Relaxed structures from a DFT study of an O vacancy holding one H in amorphous In-Ga-Zn oxide (In:Ga:Zn = 1:1:2)

They can include metastable forms and reference structures, such as a clean host or a free molecule. Learned potentials proposed many of the starting structures, and made any amorphous part.

A periodic cell (Ga18HIn18O89Zn36, charge +1), relaxed in r2SCAN:
162
Lattice="12.9094 0 0 0 12.9094 0 0 0 12.9094" pbc="T T T"
Ga 9.4 0.33 -0.001
O 6.015 6.042 0.141
O 7.356 8.966 0.086
Ga 7.485 2.971 0.302
Ga 9.113 8.407 0.26
O 2.711 10.423 0.349
O 4.196 3.585 0.38
O 6.464 1.411 0.513
O 0.18 4.812 0.52
In 10.96 5.615 0.514
O 2.562 7.214 0.545
Zn 3.801 11.954 0.494
Ga 3.525 8.818 0.629
O 9.142 6.638 0.708
O 0.66 0.184 0.801
O 5.74 11.729 0.807
Ga 11.929 8.939 0.941
Zn 7.62 5.515 1.091
O 3.424 0.831 1.228
Zn 12.214 11.848 1.241
O 10.803 3.628 1.425
Zn 6.296 9.947 1.376
In 0.813 6.673 1.542
O 10.186 9.267 1.512
O 9.063 12.759 1.751
H 9.996 3.477 1.937
Zn 5.085 1.555 2.012
O 4.742 8.916 1.987
Ga 1.74 0.876 2.059
In 3.088 4.036 2.088
O 0.38 8.642 2.11
Zn 7.082 12.534 2.068
O 1.387 2.676 2.312
In 12.659 3.951 2.502
O 11.869 6.062 2.565
O 7.032 6.498 2.857
O 7.4 10.66 2.884
O 1.659 5.329 2.985
O 11.812 11.01 3.008
Zn 9.899 0.948 3.112
Zn 6.362 4.701 3.136
O 4.503 5.394 3.081
In 9.498 10.514 3.067
O 6.311 0.844 3.346
In 5.098 7.413 3.332
O 3.975 2.594 3.355
O 2.019 0.008 3.653
O 11.794 1.112 3.688
O 8.984 2.446 3.834
Zn 0.061 9.434 3.788
Zn 8.378 7.246 3.921
Ga 7.343 1.917 4.421
Zn 2.911 5.701 4.43
O 9.373 8.823 4.352
O 9.815 12.164 4.414
Ga 11.723 12.279 4.35
O 11.816 4.032 4.497
Zn 2.732 1.449 4.649
In 11.578 6.327 4.637
Zn 6.424 10.304 4.551
Zn 2.908 11.456 4.61
O 6.444 3.536 4.653
O 9.471 5.863 4.7
Zn 9.705 3.929 4.785
O 1.487 10.165 4.832
O 6.065 8.43 4.879
O 4.855 11.45 4.903
Ga 4.685 3.176 5.001
O 3.466 7.429 4.975
O 12.793 7.989 5.197
In 12.395 2.23 5.375
O 3.394 4.29 5.602
Ga 5.484 0.068 5.725
Zn 1.836 8.337 5.652
O 4.366 1.536 5.833
O 7.231 0.735 5.852
O 1.448 2.072 6.011
Zn 8.699 12.36 5.995
O 12.435 12.362 5.991
Ga 8.936 9.074 6.136
O 7.781 10.57 6.106
Zn 0.829 10.987 6.499
In 4.867 8.088 6.564
O 9.065 4.082 6.654
O 11.126 6.288 6.726
O 2.561 12.013 6.674
Ga 9.29 5.962 6.825
O 8.211 7.52 6.792
Zn 2.186 3.742 6.904
O 11.159 2.132 7.018
O 3.04 9.259 7.014
O 10.464 9.416 7.123
Zn 11.421 0.245 7.489
Zn 1.781 0.713 7.484
In 11.999 8.014 7.51
Ga 3.876 10.965 7.534
O 5.344 12.294 7.52
O 9.612 12.614 7.673
O 5.696 6.624 7.846
O 1.039 7.271 7.806
Zn 6.838 10.911 7.833
Ga 9.9 3.13 7.946
O 5.368 9.686 7.931
O 0.271 10.133 8.173
O 3.122 4.994 8.344
Zn 10.122 10.7 8.43
O 0.114 0.585 8.55
O 1.135 3.579 8.509
Zn 5.089 0.976 8.621
Zn 7.44 7.194 8.667
Zn 1.213 5.607 8.798
O 8.929 5.908 8.762
In 1.901 8.931 8.833
O 3.058 0.963 9.003
O 5.145 2.869 9.01
Ga 4.425 6.059 8.987
O 11.065 3.971 9.141
O 8.252 10.86 9.115
Zn 12.668 2.451 9.167
O 9.005 2.246 9.415
O 3.262 10.844 9.384
Zn 12.854 11.693 9.401
O 11.563 7.2 9.516
O 3.588 7.707 9.454
In 8.668 0.059 9.565
In 3.165 3.211 9.574
Ga 10.491 5.738 9.703
O 6.671 0.727 9.914
O 10.964 11.634 9.872
Zn 6.843 2.697 9.958
In 4.894 9.367 10.04
O 6.802 8.194 10.232
Ga 2.847 12.499 10.256
O 4.266 5.381 10.771
O 1.115 5.777 10.776
O 1.345 8.687 10.891
O 5.967 10.885 10.912
O 1.141 12.116 10.937
Zn 12.726 7.398 11.014
In 7.838 10.008 11.002
O 12.306 2.371 11.148
In 10.303 3.034 11.071
O 2.195 2.799 11.33
In 2.796 6.968 11.363
O 10.392 5.07 11.461
O 3.998 0.148 11.602
O 6.714 3.651 11.603
O 9.698 9.319 11.645
Zn 10.871 10.888 11.635
O 8.399 12.28 11.655
Zn 0.76 4.015 11.772
In 6.186 12.771 11.835
O 4.401 8.411 11.927
Zn 12.867 0.691 11.97
Zn 6.232 7.598 12.049
Zn 1.273 10.361 11.976
Ga 5.252 4.648 12.17
Zn 3.41 1.895 12.476
O 9.069 2.116 12.491
O 11.118 12.684 12.627
O 12.401 10.355 12.798
O 12.073 7.382 12.857

A periodic cell (Ga18HIn18O89Zn36, charge +1), relaxed in HSE06:
162
Lattice="12.9094 0 0 0 12.9094 0 0 0 12.9094" pbc="T T T"
O 6.022 6.066 0.138
O 7.361 8.971 0.079
Ga 7.471 2.969 0.297
Ga 9.116 8.423 0.253
O 4.183 3.616 0.377
O 2.719 10.428 0.361
O 6.43 1.424 0.456
O 0.187 4.827 0.523
In 10.972 5.621 0.51
O 2.549 7.235 0.531
Zn 3.813 11.962 0.488
Ga 3.527 8.822 0.633
O 9.169 6.655 0.69
O 0.633 0.205 0.824
O 5.751 11.729 0.801
Ga 11.926 8.937 0.943
Zn 7.63 5.568 1.082
O 3.414 0.841 1.213
Zn 12.205 11.845 1.247
O 10.818 3.654 1.433
Zn 6.297 9.944 1.377
In 0.819 6.678 1.54
O 10.184 9.276 1.509
O 9.054 12.789 1.736
H 10.011 3.499 1.934
Zn 5.083 1.552 1.994
O 4.752 8.889 1.982
Ga 1.74 0.889 2.055
In 3.094 4.038 2.091
O 0.373 8.632 2.106
Zn 7.093 12.516 2.072
O 1.387 2.688 2.32
In 12.675 3.974 2.498
O 11.89 6.062 2.573
O 7.037 6.486 2.878
O 7.411 10.647 2.885
O 1.679 5.338 2.964
O 11.801 11.001 3.02
Zn 9.89 0.945 3.117
Zn 6.355 4.678 3.104
O 4.509 5.401 3.075
In 9.496 10.483 3.085
O 6.332 0.868 3.302
O 3.98 2.606 3.348
In 5.113 7.405 3.339
O 2.046 0.02 3.639
O 11.78 1.093 3.719
Zn 0.066 9.424 3.786
O 8.984 2.438 3.859
Zn 8.381 7.213 3.96
Ga 7.334 1.917 4.413
Zn 2.928 5.697 4.422
O 9.363 8.813 4.364
O 9.796 12.144 4.403
Ga 11.698 12.263 4.362
O 11.844 4.03 4.491
Zn 2.728 1.467 4.641
O 6.44 3.533 4.647
In 11.593 6.316 4.642
Zn 6.427 10.297 4.558
Zn 2.909 11.455 4.598
O 9.504 5.85 4.707
Zn 9.712 3.919 4.803
O 1.497 10.154 4.823
O 6.042 8.43 4.888
O 4.862 11.46 4.887
Ga 4.688 3.177 4.996
O 3.471 7.421 4.981
O 12.8 7.97 5.19
In 12.393 2.234 5.365
O 3.389 4.279 5.594
Zn 1.843 8.336 5.64
Ga 5.469 0.062 5.736
O 7.216 0.716 5.825
O 4.367 1.538 5.817
O 1.433 2.066 6.003
O 12.405 12.308 5.998
Zn 8.69 12.351 5.996
Ga 8.944 9.059 6.148
O 7.789 10.551 6.118
Zn 0.834 10.97 6.492
In 4.853 8.089 6.566
O 9.08 4.078 6.675
O 11.136 6.286 6.726
O 2.561 12.003 6.672
Ga 9.308 5.952 6.841
O 8.219 7.496 6.779
Zn 2.178 3.735 6.893
O 11.162 2.129 6.999
O 3.038 9.252 7.02
O 10.457 9.386 7.155
Zn 11.414 0.245 7.478
Zn 1.771 0.699 7.478
In 11.993 7.995 7.53
Ga 3.864 10.959 7.544
O 5.332 12.287 7.52
O 9.601 12.613 7.677
O 5.67 6.634 7.848
O 1.024 7.268 7.826
Zn 6.829 10.897 7.83
O 5.354 9.684 7.932
Ga 9.921 3.117 7.955
O 0.29 10.123 8.172
O 3.122 4.988 8.358
Zn 10.106 10.698 8.438
O 0.108 0.577 8.543
O 1.145 3.567 8.507
Zn 5.075 0.966 8.629
Zn 7.428 7.176 8.659
Zn 1.221 5.603 8.812
O 8.934 5.914 8.77
In 1.897 8.921 8.83
O 3.046 0.953 9.003
O 5.113 2.864 9.01
Ga 4.41 6.069 8.997
O 11.069 3.974 9.146
O 8.239 10.877 9.121
Zn 12.685 2.437 9.181
O 9.058 2.217 9.421
O 3.268 10.846 9.389
Zn 12.867 11.682 9.398
O 11.557 7.189 9.527
O 3.582 7.72 9.458
In 8.652 0.07 9.556
In 3.145 3.197 9.557
Ga 10.487 5.731 9.716
O 6.667 0.742 9.911
O 10.986 11.612 9.864
Zn 6.782 2.706 9.987
In 4.893 9.374 10.037
O 6.798 8.207 10.22
Ga 2.847 12.496 10.261
O 4.283 5.431 10.786
O 1.131 5.79 10.783
O 1.346 8.693 10.884
O 5.973 10.884 10.909
O 1.148 12.113 10.941
Zn 12.732 7.4 11.016
In 7.832 10.006 10.99
In 10.31 3.029 11.071
O 12.304 2.37 11.152
O 2.214 2.817 11.324
In 2.798 6.99 11.362
O 10.399 5.056 11.467
O 4.007 0.148 11.592
O 6.712 3.686 11.608
O 9.682 9.339 11.644
Zn 10.872 10.896 11.632
O 8.397 12.309 11.636
Zn 0.778 4.03 11.778
In 6.19 12.764 11.827
O 4.393 8.434 11.922
Zn 12.847 0.686 11.985
Zn 6.22 7.621 12.041
Zn 1.276 10.36 11.989
Ga 5.25 4.677 12.181
Zn 3.432 1.908 12.465
O 9.074 2.136 12.495
O 11.104 12.683 12.629
O 12.398 10.354 12.807
Ga 9.391 0.347 12.898
O 12.069 7.385 12.859

A periodic cell (Ga18HIn18O89Zn36, charge +1), relaxed in r2SCAN:
162
Lattice="12.9094 0 0 0 12.9094 0 0 0 12.9094" pbc="T T T"
O 7.369 8.922 0.114
O 6.01 6.021 0.17
Ga 7.498 2.96 0.259
Ga 9.124 8.328 0.273
O 2.721 10.431 0.342
O 4.189 3.582 0.385
O 6.443 1.434 0.466
O 0.199 4.772 0.548
Zn 3.844 11.94 0.514
In 10.935 5.43 0.601
O 2.53 7.232 0.558
Ga 3.519 8.818 0.642
O 9.156 6.557 0.727
O 0.646 0.174 0.822
O 5.793 11.76 0.843
Ga 11.913 8.882 0.951
Zn 7.611 5.478 1.118
O 3.437 0.821 1.227
Zn 12.2 11.821 1.238
Zn 6.328 9.967 1.379
O 10.173 9.211 1.532
O 10.818 3.441 1.613
In 0.784 6.641 1.555
O 9.143 0.207 1.756
Zn 5.104 1.546 1.992
O 4.757 8.937 1.982
Ga 1.756 0.852 2.062
In 3.088 4.028 2.102
O 0.346 8.609 2.147
Zn 7.231 12.579 2.073
Zn 10.277 1.733 2.341
O 1.428 2.645 2.375
In 12.663 3.888 2.539
O 11.86 6.003 2.592
O 7.019 6.49 2.872
O 7.459 10.691 2.867
H 8.63 3.26 3.045
O 1.657 5.314 2.999
O 11.784 11.033 2.999
O 4.482 5.422 3.082
In 9.533 10.408 3.139
Zn 6.306 4.719 3.166
O 6.359 0.863 3.306
In 5.088 7.438 3.339
O 4.027 2.606 3.362
O 11.726 1.204 3.591
O 2.068 0.006 3.657
O 8.929 2.637 3.741
Zn 0.045 9.487 3.789
Zn 8.402 7.157 3.929
Ga 11.526 12.396 4.25
Ga 7.319 1.896 4.439
Zn 2.898 5.715 4.436
O 9.37 8.732 4.397
Zn 6.446 10.319 4.532
O 9.76 11.982 4.497
Zn 2.776 1.458 4.63
O 11.922 4.005 4.6
Zn 2.926 11.454 4.622
O 6.462 3.534 4.667
O 9.507 5.812 4.721
In 11.599 6.334 4.65
O 1.474 10.195 4.839
O 6.045 8.456 4.882
O 4.877 11.465 4.902
Ga 4.698 3.188 5.026
Zn 9.941 3.905 4.955
O 3.448 7.447 4.976
O 12.777 8.015 5.214
In 12.476 2.11 5.36
O 3.422 4.318 5.616
Zn 1.821 8.373 5.653
Ga 5.488 0.059 5.77
O 4.398 1.543 5.847
O 12.429 12.556 5.843
O 7.253 0.732 5.857
O 1.518 2.076 6.022
Zn 8.685 12.306 6.022
O 7.747 10.524 6.137
Ga 8.909 9.037 6.164
Zn 0.765 11.104 6.437
In 4.853 8.097 6.569
O 9.033 4.065 6.68
O 11.124 6.264 6.744
O 2.561 12.026 6.679
O 11.009 2.098 6.83
Ga 9.286 5.944 6.847
O 8.187 7.48 6.816
Zn 2.198 3.763 6.908
O 3.029 9.264 7.021
O 10.437 9.379 7.153
Zn 11.385 0.265 7.43
Zn 1.807 0.732 7.497
In 11.986 7.997 7.511
O 5.341 12.286 7.548
Ga 3.854 10.96 7.553
O 9.611 12.57 7.693
O 1.027 7.286 7.822
Ga 9.9 3.085 7.936
O 5.678 6.635 7.859
Zn 6.828 10.878 7.865
O 5.344 9.681 7.958
O 0.268 10.203 8.12
O 3.113 5.01 8.351
O 0.076 0.611 8.497
O 1.144 3.583 8.514
Zn 10.12 10.672 8.451
Zn 5.079 0.965 8.657
Zn 7.432 7.163 8.693
Zn 1.201 5.62 8.814
O 8.935 5.884 8.79
In 1.865 8.962 8.833
O 3.049 0.96 9.027
O 5.144 2.859 9.025
Ga 4.405 6.084 9.003
O 11.081 3.925 9.119
O 8.244 10.829 9.142
Zn 12.724 2.443 9.22
O 9.01 2.209 9.396
O 3.247 10.84 9.402
Zn 12.832 11.723 9.383
O 11.576 7.165 9.527
O 3.554 7.72 9.469
In 8.668 0.027 9.576
In 3.173 3.234 9.586
Ga 10.503 5.707 9.719
O 6.676 0.714 9.927
O 10.956 11.611 9.891
Zn 6.849 2.686 9.964
In 4.882 9.354 10.061
O 6.787 8.167 10.254
Ga 2.838 12.492 10.276
O 4.251 5.384 10.78
O 1.109 5.764 10.792
O 1.303 8.686 10.889
O 1.121 12.115 10.933
In 10.325 3.004 11.031
In 7.837 9.967 11.028
O 5.966 10.855 10.951
Zn 12.693 7.363 11.066
O 12.325 2.347 11.163
O 2.201 2.789 11.334
In 2.769 6.977 11.376
O 10.435 5.023 11.475
O 4.002 0.132 11.609
O 6.719 3.679 11.588
Zn 10.876 10.836 11.639
O 9.699 9.267 11.663
O 8.396 12.24 11.666
Zn 0.773 4.005 11.798
In 6.19 12.756 11.844
O 4.391 8.394 11.943
Zn 12.872 0.664 11.982
Zn 1.262 10.352 11.987
Zn 6.218 7.58 12.079
Ga 5.242 4.646 12.174
O 9.056 2.109 12.402
Zn 3.423 1.886 12.477
O 11.124 12.655 12.604
O 12.393 10.31 12.816
Ga 9.407 0.328 12.859
O 12.034 7.303 12.9

A periodic cell (Ga18HIn18O89Zn36, charge +1), relaxed in HSE06:
162
Lattice="12.9094 0 0 0 12.9094 0 0 0 12.9094" pbc="T T T"
O 7.374 8.937 0.104
O 5.999 6.075 0.201
Ga 7.478 2.972 0.263
Ga 9.126 8.347 0.26
O 6.371 1.48 0.37
O 4.161 3.628 0.395
O 2.732 10.442 0.356
O 2.518 7.257 0.546
Zn 3.863 11.954 0.504
O 0.207 4.787 0.555
In 10.945 5.437 0.601
Ga 3.519 8.827 0.649
O 9.178 6.576 0.696
O 0.623 0.188 0.844
O 5.817 11.769 0.834
Ga 11.914 8.88 0.951
Zn 7.618 5.55 1.12
O 3.427 0.833 1.212
Zn 12.187 11.82 1.241
Zn 6.326 9.966 1.38
O 10.174 9.213 1.526
O 10.834 3.461 1.611
In 0.791 6.643 1.555
O 9.121 0.255 1.731
Zn 5.107 1.544 1.965
O 4.765 8.913 1.983
Ga 1.755 0.86 2.058
In 3.081 4.024 2.12
O 0.345 8.598 2.139
Zn 7.257 12.542 2.098
Zn 10.271 1.758 2.342
O 1.422 2.65 2.397
In 12.668 3.906 2.532
O 11.873 6.004 2.598
O 7.021 6.47 2.907
O 7.47 10.662 2.874
O 1.672 5.324 2.988
O 11.778 11.012 3.001
H 8.645 3.283 3.086
Zn 6.295 4.685 3.128
O 4.484 5.423 3.082
O 6.388 0.894 3.248
In 9.534 10.35 3.16
In 5.099 7.424 3.344
O 4.035 2.613 3.359
O 2.097 0.009 3.639
O 11.71 1.179 3.588
O 8.935 2.645 3.764
Zn 0.052 9.467 3.785
Zn 8.386 7.103 4.011
Ga 11.508 12.375 4.241
Ga 7.316 1.895 4.423
Zn 2.913 5.711 4.435
O 9.361 8.7 4.417
Zn 6.447 10.296 4.544
O 9.75 11.943 4.475
Zn 2.788 1.461 4.619
O 11.95 3.991 4.592
Zn 2.927 11.444 4.606
O 6.461 3.526 4.663
O 9.534 5.773 4.742
In 11.604 6.316 4.653
O 1.481 10.178 4.832
O 6.022 8.441 4.895
O 4.888 11.469 4.875
Ga 4.704 3.187 5.025
Zn 9.97 3.873 5.004
O 3.449 7.44 4.987
O 12.775 7.989 5.205
In 12.495 2.09 5.317
O 3.426 4.308 5.616
Zn 1.819 8.365 5.653
Ga 5.483 0.045 5.768
O 7.247 0.701 5.81
O 4.413 1.539 5.832
O 12.421 12.532 5.823
O 1.516 2.065 6.005
Zn 8.683 12.28 6.006
O 7.753 10.492 6.147
Ga 8.915 9.008 6.182
Zn 0.769 11.093 6.424
In 4.835 8.092 6.574
O 9.062 4.042 6.73
O 11.135 6.249 6.745
O 2.567 12.015 6.667
O 11.042 2.104 6.781
O 8.193 7.44 6.801
Zn 2.186 3.757 6.889
Ga 9.305 5.916 6.878
O 3.026 9.257 7.028
O 10.429 9.339 7.186
Zn 11.378 0.271 7.4
Zn 1.79 0.713 7.483
In 11.974 7.969 7.527
O 5.334 12.277 7.537
Ga 3.842 10.952 7.559
O 9.615 12.543 7.668
O 1.01 7.294 7.835
Ga 9.977 3.061 7.949
O 5.648 6.644 7.871
Zn 6.822 10.862 7.862
O 5.331 9.679 7.955
O 0.287 10.211 8.117
O 3.099 5.014 8.373
O 0.063 0.606 8.485
O 1.15 3.566 8.503
Zn 10.109 10.67 8.453
Zn 5.053 0.953 8.634
Zn 7.417 7.139 8.691
Zn 1.2 5.624 8.826
O 8.943 5.895 8.809
In 1.854 8.964 8.831
O 3.026 0.941 9.021
O 5.058 2.853 9.002
Ga 4.38 6.098 9.02
O 11.12 3.956 9.119
O 8.233 10.858 9.147
Zn 12.731 2.428 9.228
O 9.252 2.088 9.404
O 3.252 10.843 9.404
Zn 12.837 11.723 9.381
O 11.568 7.162 9.538
O 3.542 7.742 9.474
In 8.681 0.043 9.559
In 3.107 3.215 9.56
Ga 10.507 5.7 9.736
O 6.685 0.766 9.909
O 10.971 11.592 9.884
Zn 6.62 2.698 10.091
In 4.878 9.366 10.055
O 6.782 8.185 10.243
Ga 2.836 12.487 10.28
O 4.265 5.456 10.809
O 1.121 5.779 10.798
O 1.3 8.7 10.884
O 5.971 10.865 10.934
O 1.126 12.115 10.937
In 10.355 2.993 11.041
In 7.832 9.974 11.013
Zn 12.696 7.371 11.067
O 12.347 2.353 11.173
O 2.222 2.809 11.339
In 2.761 7.011 11.375
O 10.451 5.003 11.485
O 4.014 0.135 11.593
O 6.707 3.769 11.616
Zn 10.875 10.849 11.637
O 8.387 12.276 11.644
O 9.682 9.292 11.658
Zn 0.785 4.02 11.805
In 6.2 12.754 11.827
O 4.38 8.429 11.939
Zn 12.861 0.661 11.996
Zn 1.264 10.357 12.003
Zn 6.203 7.614 12.072
Ga 5.214 4.712 12.22
O 9.045 2.145 12.405
Zn 3.455 1.904 12.469
O 11.104 12.665 12.608
Ga 9.392 0.359 12.842
O 12.387 10.312 12.823
O 12.034 7.306 12.902

A periodic cell (Ga18HIn18O89Zn36, charge +1), relaxed in r2SCAN:
162
Lattice="12.9094 0 0 0 12.9094 0 0 0 12.9094" pbc="T T T"
O 7.385 8.948 0.116
O 5.66 6.017 0.311
Ga 9.175 8.506 0.299
O 2.767 10.334 0.318
O 6.471 1.285 0.468
O 4.365 3.435 0.516
O 0.184 4.839 0.532
O 2.572 7.212 0.532
Ga 3.63 8.749 0.592
Zn 3.74 11.898 0.632
In 10.972 5.734 0.692
O 0.785 0.126 0.822
Zn 7.466 6.236 0.933
O 5.697 11.665 0.918
Ga 11.984 8.992 0.968
O 3.493 0.787 1.297
O 10.871 3.267 1.315
O 9.321 6.924 1.332
Zn 12.276 11.854 1.255
O 10.245 9.532 1.426
Zn 6.361 9.922 1.426
In 0.87 6.669 1.594
O 9.134 0.086 1.774
Zn 5.129 1.634 1.999
O 4.795 8.877 1.986
Ga 1.796 0.899 2.093
Zn 7.157 12.598 2.072
O 1.486 2.709 2.223
In 3.218 4.069 2.158
O 0.353 8.615 2.191
In 12.669 3.838 2.435
Zn 10.138 1.714 2.461
O 11.935 5.972 2.591
O 7.102 6.523 2.87
O 7.455 10.729 2.885
O 1.774 5.35 2.996
O 11.867 11.095 3.023
In 9.551 10.592 3.111
O 4.615 5.376 3.316
O 6.315 0.889 3.351
O 3.99 2.578 3.447
Zn 8.88 7.198 3.394
In 5.08 7.429 3.383
O 11.796 1.259 3.551
O 2.024 0.063 3.705
Zn 6.549 4.957 3.683
O 8.988 2.557 3.76
Zn 12.907 9.49 3.834
O 9.434 8.828 4.281
Ga 11.622 12.461 4.262
Ga 7.45 1.894 4.402
O 11.916 4.018 4.471
Zn 2.931 5.681 4.531
Zn 6.454 10.288 4.525
O 9.842 12.084 4.519
O 9.596 5.885 4.594
Zn 2.881 11.48 4.628
Zn 2.727 1.484 4.726
In 11.697 6.254 4.69
O 6.491 3.487 4.8
Zn 9.773 3.958 4.756
O 4.843 11.443 4.803
O 5.988 8.47 4.914
O 1.437 10.223 4.864
O 3.411 7.444 5.013
Ga 4.707 3.18 5.065
O 12.795 7.982 5.202
In 12.391 2.194 5.373
Ga 5.553 0.027 5.573
Zn 1.795 8.389 5.649
O 3.392 4.252 5.69
O 7.274 0.691 5.804
O 4.427 1.507 5.91
O 12.456 12.617 5.893
Zn 8.724 12.318 6.032
O 1.444 2.109 6.067
Ga 8.925 8.989 6.056
O 7.787 10.51 6.091
Zn 0.744 11.107 6.472
O 9.067 4.127 6.588
In 4.811 8.098 6.586
O 2.529 12.077 6.697
O 11.158 6.216 6.753
O 8.229 7.462 6.798
Ga 9.32 5.947 6.853
O 11.093 2.188 6.966
Zn 2.109 3.77 6.97
O 2.994 9.29 7.02
O 10.401 9.338 7.17
O 5.33 12.309 7.443
Zn 11.365 0.316 7.456
Zn 1.613 0.729 7.53
Ga 3.846 10.988 7.525
In 11.912 7.947 7.608
O 9.625 12.572 7.711
O 5.664 6.601 7.827
Zn 6.824 10.897 7.79
Ga 9.78 3.105 7.928
O 0.966 7.3 7.877
O 5.336 9.706 7.905
Zn 4.686 1.147 7.998
O 0.245 10.227 8.154
O 3.04 5.022 8.359
Zn 10.067 10.703 8.411
O 12.893 0.657 8.619
O 1.054 3.599 8.598
Zn 7.449 7.128 8.642
O 5.026 2.858 8.741
O 8.928 5.833 8.798
In 1.852 8.979 8.827
O 8.529 2.135 8.874
Zn 1.12 5.626 8.853
O 2.948 0.999 9.003
Ga 4.393 6.044 8.971
O 8.188 10.946 9.12
Zn 12.493 2.538 9.248
O 10.884 3.766 9.304
Zn 6.78 2.765 9.42
O 3.555 7.695 9.424
O 3.262 10.845 9.374
Zn 12.781 11.734 9.409
In 8.646 0.106 9.627
In 3.128 3.254 9.59
O 11.554 6.961 9.584
Ga 10.412 5.531 9.846
O 10.908 11.593 9.903
In 4.89 9.3 9.994
O 6.801 8.189 10.139
Ga 2.861 12.49 10.235
O 6.864 1.013 10.552
O 4.268 5.316 10.75
O 1.147 5.766 10.832
O 1.326 8.658 10.872
O 5.974 10.79 10.852
O 1.151 12.09 10.908
In 7.877 9.935 10.956
Zn 12.711 7.344 11.054
O 12.553 2.382 11.305
O 6.637 3.7 11.341
O 2.387 2.878 11.434
In 2.825 6.951 11.354
O 3.95 0.062 11.641
O 9.745 9.218 11.598
Zn 10.923 10.808 11.635
O 10.396 5.05 11.7
O 8.418 12.022 11.726
Zn 0.919 4.038 11.853
Zn 6.346 7.438 11.939
O 4.49 8.319 11.891
Zn 1.329 10.323 11.95
In 6.068 12.507 11.921
Zn 0.115 0.603 11.972
Ga 7.311 2.177 12.038
O 9.132 1.832 12.128
In 10.781 3.052 12.079
H 7.892 6.501 12.146
Ga 5.243 4.582 12.202
Zn 3.481 1.814 12.529
O 11.212 12.676 12.633
O 12.479 10.362 12.785
Ga 9.442 0.113 12.884
O 12.07 7.424 12.902

A periodic cell (Ga18HIn18O89Zn36, charge +1), relaxed in HSE06:
162
Lattice="12.9094 0 0 0 12.9094 0 0 0 12.9094" pbc="T T T"
O 12.052 7.39 0.001
Ga 9.235 8.324 0.031
O 6.136 5.997 0.055
O 7.417 8.847 0.096
O 6.325 1.385 0.314
O 2.745 10.386 0.364
O 4.379 3.601 0.486
O 0.179 4.824 0.524
O 2.568 7.217 0.548
Ga 3.568 8.789 0.636
Zn 3.795 11.928 0.607
In 10.912 5.735 0.704
O 0.779 0.129 0.832
Ga 11.949 8.984 0.934
O 5.753 11.665 0.899
Zn 7.482 6.235 1.242
O 3.509 0.836 1.254
Zn 12.261 11.874 1.265
O 10.909 3.201 1.37
O 10.174 9.283 1.382
Zn 6.393 9.88 1.373
In 0.841 6.656 1.576
O 9.261 6.658 1.572
O 9.073 0.121 1.752
Zn 5.157 1.629 1.979
O 4.809 8.837 1.967
Ga 1.823 0.906 2.062
O 0.375 8.621 2.105
Zn 7.178 12.508 2.136
O 1.494 2.707 2.246
In 3.216 4.072 2.157
In 12.685 3.855 2.426
Zn 10.108 1.693 2.491
O 11.941 5.948 2.59
O 7.465 10.636 2.878
O 1.767 5.344 2.966
O 11.81 11.013 2.978
O 7.019 6.593 3.11
In 9.554 10.41 3.066
O 6.354 0.911 3.285
O 4.577 5.425 3.288
O 4.006 2.594 3.433
O 11.755 1.159 3.546
Zn 8.917 7.126 3.491
In 5.016 7.488 3.472
O 2.072 0.047 3.653
O 8.977 2.541 3.805
Zn 6.457 4.996 3.839
Zn 0.038 9.422 3.781
Ga 11.548 12.367 4.241
Ga 7.424 1.892 4.406
O 9.464 8.771 4.354
O 9.784 11.953 4.447
O 11.949 3.977 4.463
Zn 2.902 5.674 4.511
Zn 6.46 10.278 4.54
Zn 2.866 11.457 4.614
Zn 2.708 1.479 4.686
O 9.632 5.836 4.699
In 11.721 6.201 4.708
Zn 9.792 3.905 4.818
O 4.842 11.451 4.762
O 6.451 3.462 4.856
O 1.419 10.2 4.859
O 5.897 8.518 4.995
Ga 4.672 3.147 5.087
O 3.388 7.417 5.066
O 12.849 7.894 5.1
In 12.38 2.123 5.307
Ga 5.514 0 5.596
O 3.362 4.242 5.681
Zn 1.765 8.373 5.674
O 7.236 0.647 5.765
O 4.387 1.478 5.898
O 12.405 12.552 5.855
O 1.415 2.086 6.023
Zn 8.705 12.28 5.971
Ga 8.94 8.971 6.111
O 7.782 10.471 6.113
Zn 0.718 11.085 6.465
O 9.016 4.115 6.619
In 4.758 8.104 6.648
O 2.509 12.062 6.684
O 11.017 2.166 6.828
O 11.174 6.187 6.783
O 8.246 7.441 6.835
Zn 2.065 3.757 6.932
Ga 9.329 5.922 6.859
O 2.953 9.288 7.053
O 10.394 9.301 7.267
Zn 11.332 0.33 7.404
O 5.293 12.29 7.438
Zn 1.595 0.719 7.496
Ga 3.802 10.984 7.546
O 9.601 12.551 7.642
In 11.822 7.866 7.751
Zn 6.801 10.886 7.783
Ga 9.794 3.083 7.897
O 5.638 6.63 7.867
O 0.901 7.336 7.94
O 5.296 9.72 7.936
Zn 4.658 1.121 7.996
O 0.249 10.299 8.199
O 3.058 5.028 8.397
Zn 10.051 10.738 8.435
O 12.864 0.706 8.56
O 1.074 3.598 8.575
O 5.003 2.839 8.697
Zn 7.45 7.107 8.67
O 8.553 2.119 8.846
O 8.926 5.812 8.829
Zn 1.161 5.636 8.865
In 1.802 9.014 8.858
O 2.917 0.987 8.989
Ga 4.376 6.086 9.019
O 8.154 10.991 9.114
O 10.914 3.76 9.23
Zn 12.505 2.554 9.264
Zn 6.783 2.76 9.332
O 3.522 7.741 9.439
O 3.243 10.862 9.392
Zn 12.758 11.816 9.399
In 3.108 3.214 9.532
In 8.675 0.12 9.587
O 11.502 6.917 9.66
Ga 10.384 5.46 9.891
O 10.861 11.783 9.872
In 4.865 9.33 10.002
O 6.8 8.209 10.159
Ga 2.845 12.503 10.246
O 6.868 1.014 10.474
O 4.316 5.472 10.811
O 1.17 5.781 10.837
O 1.295 8.681 10.901
In 7.864 9.999 10.949
O 5.951 10.78 10.907
O 1.135 12.114 10.911
Zn 12.706 7.318 11.079
O 6.639 3.707 11.207
O 12.586 2.392 11.315
O 2.461 2.917 11.409
In 2.796 7.008 11.37
O 9.747 9.486 11.531
O 3.961 0.075 11.62
Zn 10.92 10.982 11.619
O 10.43 4.934 11.725
O 8.368 12.105 11.715
Ga 7.306 2.198 11.936
Zn 0.963 4.048 11.857
Zn 6.255 7.597 11.945
O 4.417 8.39 11.916
In 6.086 12.544 11.893
Zn 0.136 0.621 11.993
H 9.216 7.017 12.047
Zn 1.297 10.352 11.993
O 9.111 1.884 12.146
Ga 5.316 4.61 12.127
In 10.84 2.982 12.188
Zn 3.604 1.88 12.5
O 11.183 12.766 12.667
O 12.429 10.394 12.792
Ga 9.391 0.163 12.883
